Relaxed crystal structures

MgZr2Br6 (P-3m1), relaxed in r2SCAN+rVV10:
{"group": "P-3m1", "cell": {"a": 3.611, "c": 20.095}, "sites": [["Mg", "1a", 0, 0, 0], ["Br", "2d", "1/3", "2/3", 0.0784], ["Br", "2d", "2/3", "1/3", 0.2407], ["Zr", "2d", "1/3", "2/3", 0.3303], ["Br", "2d", "2/3", "1/3", 0.4198]]}

Mg2ZrBr6 (P21/m), relaxed in r2SCAN+rVV10:
{"group": "P2_1/m", "cell": {"a": 19.793, "b": 3.675, "c": 9.279, "beta": 135.44}, "sites": [["Zr", "2e", 0.0652, 0.25, 0.0068], ["Mg", "2e", 0.2495, 0.75, 0.0102], ["Mg", "2e", 0.4171, 0.25, 0.0054], ["Br", "2e", 0.1305, 0.75, 0.3066], ["Br", "2e", 0.268, 0.25, 0.2395], ["Br", "2e", 0.4398, 0.75, 0.2416], ["Br", "2e", 0.6057, 0.25, 0.2314], ["Br", "2e", 0.7721, 0.75, 0.2238], ["Br", "2e", 0.9416, 0.25, 0.2323]]}

Tl2TiBr6 (P4/mnc), relaxed in r2SCAN+rVV10:
{"group": "P4/mnc", "cell": {"a": 7.09, "c": 10.64}, "sites": [["Tl", "4d", 0, 0.5, 0.25], ["Ti", "2a", 0, 0, 0], ["Br", "4e", 0, 0, 0.2375], ["Br", "8h", 0.2867, 0.2048, 0]]}

In2TiBr6 (P4/mnc), relaxed in r2SCAN:
{"group": "P4/mnc", "cell": {"a": 7.146, "c": 10.826}, "sites": [["In", "4d", 0, 0.5, 0.25], ["Ti", "2a", 0, 0, 0], ["Br", "4e", 0, 0, 0.2339], ["Br", "8h", 0.2951, 0.1896, 0]]}

Tl2TiBr6 (P21/c), relaxed in r2SCAN+rVV10:
{"group": "P2_1/n", "cell": {"a": 7.181, "b": 7.201, "c": 10.395, "beta": 90.4}, "sites": [["Tl", "4e", 0.9907, 0.5341, 0.2517], ["Ti", "2a", 0, 0, 0], ["Br", "4e", 0.0412, 0.0017, 0.2404], ["Br", "4e", 0.276, 0.2107, 0.9786], ["Br", "4e", 0.7906, 0.277, 0.017]]}
